Relaxed surfaces of Zr5O2 (C2/c)

Miller indices refer to the conventional cell with roughly a = 14.3 Å, b = 5.7 Å, c = 6.1 Å, beta = 105.0°. A slab's termination, or an adsorbate's site, needn't be the most stable one. Unless it was free, the lattice is the bulk crystal's, which may come from another functional.

A (510) slab (20 O and 50 Zr atoms), relaxed in r2SCAN:
70
Lattice="6.1323 0 0 -1.8162 15.7429 0 0 0 27.4418" pbc="T T F"
O 4.283 3.85 7.774
O 1.173 1.236 8.574
Zr -0.062 3.133 8.553
O 3.737 10.768 8.581
Zr 5.368 0.144 8.695
Zr 0.939 6.425 8.747
Zr 1.816 9.621 8.694
Zr 2.718 12.766 8.661
Zr 3.082 2.464 8.769
Zr 4.062 5.524 8.971
Zr -0.373 11.867 9.029
Zr 0.495 15.096 9.021
Zr 4.911 8.853 9.078
O 0.71 8.233 10.037
O 2.43 14.529 9.992
Zr 0.989 1.398 11.008
Zr 1.851 4.528 10.994
Zr 3.556 10.802 11.044
Zr 4.404 13.943 11.017
Zr 2.688 7.656 11.051
O 3.795 5.699 11.226
O -0.596 11.967 11.244
Zr 1.345 13.136 11.4
Zr 4.025 0.516 11.464
Zr 4.934 3.701 11.461
Zr -0.387 6.848 11.456
Zr 0.481 9.987 11.464
O 0.725 3.107 12.502
O 2.46 9.438 12.471
Zr 2.679 2.579 13.526
Zr 3.565 5.715 13.513
Zr 4.405 8.846 13.495
Zr -0.85 12.082 13.483
Zr 0.042 15.184 13.559
O 3.792 0.625 13.71
O -0.608 6.853 13.732
Zr 5.751 1.762 13.928
Zr 0.505 4.899 13.916
Zr 1.326 8.036 13.883
Zr 3.095 14.375 13.947
Zr 2.217 11.138 13.959
O 2.459 4.371 14.94
O -1.092 13.782 14.971
Zr 3.571 0.629 15.985
Zr 4.382 3.776 15.981
Zr 5.291 6.961 15.978
Zr 0.023 10.084 16.042
Zr 0.886 13.233 15.977
O 5.521 1.779 16.216
O 1.963 11.253 16.198
Zr 1.332 2.95 16.447
Zr 2.195 6.079 16.434
Zr 3.096 9.278 16.425
Zr 3.943 12.418 16.398
Zr -1.32 15.564 16.391
O 5.069 8.691 17.45
O 0.658 14.988 17.404
Zr 0.872 8.124 18.421
Zr 1.741 11.353 18.413
Zr 2.589 14.368 18.364
Zr 5.254 1.953 18.471
Zr 2.245 1.052 18.695
Zr 0.102 5.014 18.673
Zr 3.948 7.333 18.747
Zr -0.448 13.599 18.747
Zr 4.781 10.454 18.78
Zr 3.246 4.344 18.889
O 2.011 6.242 18.867
O 3.762 12.453 18.86
O 5.033 3.628 19.668
